Relaxed structures: Pnma NiSi(111) on Fm-3m SnF3(100)

3 cells of NiSi(111) on 3 of SnF3(100), with [1-10] along [011]; the film is strained by +1.7% and −2.4% in the plane and +0.5% along its normal. The learned potential PET-MAD placed the film on the substrate, for up to three pairs of terminations. DFT then relaxed up to 6 Å on each side of the interface, with the rest of the substrate held and the rest of the film rigid, and the same atoms of each slab alone.

The interface (90 F, 60 Ni, 60 Si and 30 Sn atoms), relaxed in r2SCAN+rVV10:
240
Lattice="6.1395 0 0 0 18.4186 0 0 0 48" pbc="T T F"
F 6.086 0.199 7.396
F 6.086 6.338 7.396
F 6.086 12.478 7.396
F 1.417 4.397 9.016
F 1.417 10.536 9.016
F 1.417 16.676 9.016
Sn 3.082 2.627 9.079
F 4.707 4.386 9.052
Sn 3.082 8.767 9.079
F 4.707 10.525 9.052
Sn 3.082 14.906 9.079
F 4.707 16.665 9.052
Sn 6.131 5.793 9.225
Sn 6.131 11.933 9.225
Sn 6.131 18.073 9.225
F 1.4 1.028 9.687
F 4.718 1.019 9.725
F 1.4 7.168 9.687
F 4.718 7.159 9.725
F 1.4 13.307 9.687
F 4.718 13.298 9.725
F 0.011 5.295 11.147
F 0.011 11.434 11.147
F 0.011 17.574 11.147
F 3.069 3.047 11.221
F 3.069 9.187 11.221
F 3.069 15.326 11.221
Sn 0 0 13.251
F 1.667 1.667 13.251
F 4.472 1.667 13.251
Sn 3.07 3.07 13.251
F 1.667 4.472 13.251
F 4.472 4.472 13.251
Sn 0 6.139 13.251
F 1.667 7.807 13.251
F 4.472 7.807 13.251
Sn 3.07 9.209 13.251
F 1.667 10.612 13.251
F 4.472 10.612 13.251
Sn 0 12.279 13.251
F 1.667 13.947 13.251
F 4.472 13.947 13.251
Sn 3.07 15.349 13.251
F 1.667 16.751 13.251
F 4.472 16.751 13.251
F 3.07 3.07 15.234
F 3.07 9.209 15.234
F 3.07 15.349 15.234
F 0 0 15.609
F 0 6.139 15.609
F 0 12.279 15.609
Sn 0 0 17.592
F 1.402 1.402 17.592
F 4.737 1.402 17.592
Sn 3.07 3.07 17.592
F 1.402 4.737 17.592
F 4.737 4.737 17.592
Sn 0 6.139 17.592
F 1.402 7.542 17.592
F 4.737 7.542 17.592
Sn 3.07 9.209 17.592
F 1.402 10.877 17.592
F 4.737 10.877 17.592
Sn 0 12.279 17.592
F 1.402 13.681 17.592
F 4.737 13.681 17.592
Sn 3.07 15.349 17.592
F 1.402 17.016 17.592
F 4.737 17.016 17.592
F 0 0 19.575
F 0 6.139 19.575
F 0 12.279 19.575
F 3.07 3.07 19.95
F 3.07 9.209 19.95
F 3.07 15.349 19.95
Sn 0 0 21.933
F 1.667 1.667 21.933
F 4.472 1.667 21.933
Sn 3.07 3.07 21.933
F 1.667 4.472 21.933
F 4.472 4.472 21.933
Sn 0 6.139 21.933
F 1.667 7.807 21.933
F 4.472 7.807 21.933
Sn 3.07 9.209 21.933
F 1.667 10.612 21.933
F 4.472 10.612 21.933
Sn 0 12.279 21.933
F 1.667 13.947 21.933
F 4.472 13.947 21.933
Sn 3.07 15.349 21.933
F 1.667 16.751 21.933
F 4.472 16.751 21.933
F 3.139 3.057 23.945
F 3.07 9.209 23.864
F 6.138 13.714 23.929
F 2.999 15.371 23.957
F 0.078 1.274 24.082
F 4.997 6.281 24.077
F 1.409 5.432 24.97
F 4.553 17.584 24.964
F 4.668 11.756 25.489
F 1.377 11.765 25.577
F 1.079 17.456 25.59
F 5.335 4.011 25.703
Sn 6.084 13.047 25.742
Sn 5.82 0.415 25.771
Sn 5.877 5.992 25.777
Sn 3.227 3.604 26.139
Sn 2.956 15.934 26.133
F 4.247 1.568 26.215
F 1.326 14.443 26.235
F 4.702 14.443 26.192
F 0.181 7.769 26.306
F 4.156 5.968 26.741
F 0.863 1.528 26.816
Sn 3.155 9.958 27.004
F 0.845 5.423 27.56
F 5.263 17.763 27.554
F 5.991 12.58 27.733
Si 2.73 11.719 29.033
Si 0.482 5.659 29.218
Si 4.682 17.912 29.177
Si 2.372 8.469 29.328
Si 4.911 9.65 29.306
Ni 2.976 16.331 29.341
Si 0.355 2.377 29.394
Si 2.8 3.254 29.388
Ni 4.954 4.039 29.447
Ni 0.971 10.216 29.4
Si 4.503 14.661 29.407
Si 0.806 15.475 29.434
Si 0.33 12.492 29.472
Ni 2.268 13.844 29.645
Si 2.345 0.165 29.689
Ni 4.24 1.595 29.705
Si 4.331 6.328 29.691
Ni 0.067 7.793 29.722
Ni 0.198 0.431 30.53
Ni 2.188 6.566 30.515
Ni 4.357 12.7 30.525
Ni 1.152 4.13 30.752
Ni 3.225 10.251 30.775
Ni 5.287 16.406 30.76
Si 4.999 4.411 31.6
Si 0.932 10.542 31.555
Si 2.977 16.676 31.55
Ni 3.239 2.928 31.745
Ni 5.259 9.08 31.747
Ni 1.225 15.181 31.765
Si 4.616 1.145 31.914
Si 0.493 7.295 31.913
Si 2.951 8.324 31.923
Si 2.592 13.392 31.868
Si 5.04 14.456 31.946
Si 0.93 2.192 31.95
Ni 2.329 0.422 32.076
Ni 4.36 6.579 32.078
Ni 0.295 12.694 32.113
Si 2.56 5.091 32.3
Si 4.626 11.234 32.295
Si 0.54 17.359 32.305
Ni 0.297 5.314 33.076
Ni 2.344 11.456 33.067
Ni 4.398 17.59 33.064
Ni 5.359 2.879 33.345
Ni 1.253 9.021 33.328
Ni 3.323 15.151 33.328
Si 3.089 3.145 34.021
Si 5.127 9.285 34.02
Si 1.053 15.414 34.028
Ni 1.309 1.665 34.257
Ni 3.355 7.804 34.257
Ni 5.402 13.944 34.257
Si 4.728 6.047 34.409
Si 0.635 12.186 34.409
Si 2.681 18.326 34.409
Si 5.154 0.909 34.465
Si 1.061 7.049 34.465
Si 3.108 13.188 34.465
Ni 2.433 5.29 34.617
Ni 4.479 11.43 34.617
Ni 0.386 17.569 34.617
Si 0.648 3.819 34.83
Si 2.694 9.959 34.83
Si 4.741 16.098 34.83
Ni 4.529 4.064 35.532
Ni 0.436 10.204 35.532
Ni 2.483 16.343 35.532
Ni 3.445 1.627 35.809
Ni 5.492 7.767 35.809
Ni 1.399 13.906 35.809
Si 1.187 1.879 36.54
Si 3.234 8.019 36.54
Si 5.28 14.158 36.54
Ni 5.545 0.394 36.74
Ni 1.452 6.534 36.74
Ni 3.498 12.673 36.74
Si 2.819 4.751 36.92
Si 4.866 10.89 36.92
Si 0.773 17.03 36.92
Si 5.315 5.794 36.951
Si 1.222 11.934 36.951
Si 3.269 18.073 36.951
Ni 0.53 4.018 37.122
Ni 2.576 10.157 37.122
Ni 4.623 16.297 37.122
Si 4.859 2.571 37.299
Si 0.766 8.711 37.299
Si 2.812 14.85 37.299
Ni 2.594 2.81 38.094
Ni 4.641 8.95 38.094
Ni 0.548 15.089 38.094
Ni 1.569 0.357 38.237
Ni 3.616 6.497 38.237
Ni 5.662 12.636 38.237
Si 5.383 0.644 39.024
Si 1.29 6.784 39.024
Si 3.336 12.923 39.024
Ni 5.627 5.307 39.195
Ni 1.534 11.447 39.195
Ni 3.58 17.586 39.195
Ni 4.841 2.818 39.521
Si 0.918 3.614 39.52
Si 3.434 4.566 39.504
Ni 0.748 8.958 39.521
Si 2.964 9.754 39.52
Si 5.481 10.706 39.504
Ni 2.794 15.098 39.521
Si 5.011 15.893 39.52
Si 1.388 16.845 39.504
Si 3.082 1.303 39.862
Si 5.128 7.443 39.862
Si 1.035 13.582 39.862
Ni 0.901 1.562 40.254
Ni 2.948 7.702 40.254
Ni 4.994 13.841 40.254
Ni 1.74 5.355 40.629
Ni 3.786 11.495 40.629
Ni 5.833 17.634 40.629

The strained slab of Pnma NiSi(111) alone (60 Ni and 60 Si atoms), relaxed in r2SCAN+rVV10:
120
Lattice="6.1395 0 0 0 18.4186 0 0 0 25.6" pbc="T T F"
Si 0.589 5.626 7.003
Si 2.636 11.765 7.002
Si 4.683 17.905 7.003
Si 0.463 2.397 7.266
Si 2.884 3.301 7.333
Ni 5.066 4.093 7.276
Si 2.508 8.536 7.266
Si 4.929 9.44 7.332
Ni 0.973 10.233 7.276
Si 4.556 14.674 7.267
Si 0.839 15.58 7.333
Ni 3.022 16.372 7.276
Ni 4.329 1.634 7.561
Ni 0.235 7.773 7.561
Ni 2.283 13.912 7.561
Si 2.421 0.232 7.674
Si 4.467 6.372 7.674
Si 0.374 12.512 7.674
Ni 0.23 0.42 8.411
Ni 2.276 6.56 8.411
Ni 4.323 12.699 8.412
Ni 1.208 4.129 8.698
Ni 3.255 10.268 8.698
Ni 5.302 16.407 8.697
Si 5.036 4.391 9.461
Si 0.943 10.531 9.461
Si 2.99 16.67 9.461
Ni 3.265 2.892 9.686
Ni 5.312 9.031 9.686
Ni 1.219 15.171 9.686
Si 4.628 1.101 9.776
Si 0.534 7.24 9.776
Si 2.581 13.38 9.776
Si 0.95 2.174 9.852
Si 2.996 8.314 9.852
Si 5.043 14.454 9.852
Ni 2.322 0.406 10.046
Ni 4.369 6.545 10.046
Ni 0.276 12.685 10.046
Si 2.595 5.069 10.22
Si 4.641 11.208 10.22
Si 0.548 17.348 10.22
Ni 0.322 5.294 10.982
Ni 2.368 11.434 10.982
Ni 4.415 17.573 10.982
Ni 5.383 2.855 11.231
Ni 1.29 8.994 11.231
Ni 3.337 15.134 11.231
Si 3.113 3.119 11.946
Si 5.16 9.259 11.946
Si 1.067 15.398 11.946
Ni 1.327 1.646 12.175
Ni 3.374 7.786 12.175
Ni 5.42 13.925 12.175
Si 4.746 6.028 12.328
Si 0.653 12.168 12.328
Si 2.7 18.307 12.328
Si 5.173 0.891 12.383
Si 1.08 7.03 12.383
Si 3.127 13.17 12.383
Ni 2.451 5.271 12.536
Ni 4.498 11.411 12.536
Ni 0.405 17.55 12.536
Si 0.667 3.801 12.748
Si 2.713 9.94 12.748
Si 4.76 16.08 12.748
Ni 4.548 4.045 13.45
Ni 0.455 10.185 13.45
Ni 2.502 16.325 13.45
Ni 3.464 1.609 13.727
Ni 5.51 7.748 13.727
Ni 1.417 13.888 13.727
Si 1.206 1.861 14.458
Si 3.252 8 14.458
Si 5.299 14.14 14.458
Ni 5.563 0.376 14.658
Ni 1.47 6.515 14.658
Ni 3.517 12.655 14.658
Si 2.838 4.732 14.838
Si 4.885 10.872 14.838
Si 0.792 17.011 14.838
Si 5.334 5.776 14.869
Si 1.241 11.915 14.869
Si 3.287 18.055 14.869
Ni 0.548 3.999 15.04
Ni 2.595 10.138 15.04
Ni 4.641 16.278 15.04
Si 4.877 2.552 15.217
Si 0.784 8.692 15.217
Si 2.831 14.831 15.217
Ni 2.613 2.791 16.012
Ni 4.66 8.931 16.012
Ni 0.567 15.07 16.012
Ni 1.588 0.339 16.156
Ni 3.635 6.478 16.156
Ni 5.681 12.618 16.156
Si 5.401 0.626 16.942
Si 1.308 6.765 16.942
Si 3.355 12.905 16.942
Ni 5.646 5.288 17.113
Ni 1.552 11.428 17.113
Ni 3.599 17.567 17.113
Ni 4.859 2.8 17.439
Si 0.936 3.595 17.438
Si 3.453 4.547 17.422
Ni 0.766 8.939 17.439
Si 2.983 9.735 17.438
Si 5.5 10.687 17.422
Ni 2.813 15.079 17.439
Si 5.029 15.874 17.438
Si 1.407 16.826 17.422
Si 3.101 1.285 17.78
Si 5.147 7.424 17.78
Si 1.054 13.563 17.78
Ni 0.92 1.544 18.172
Ni 2.966 7.683 18.172
Ni 5.013 13.823 18.172
Ni 1.759 5.337 18.547
Ni 3.805 11.476 18.547
Ni 5.852 17.616 18.547
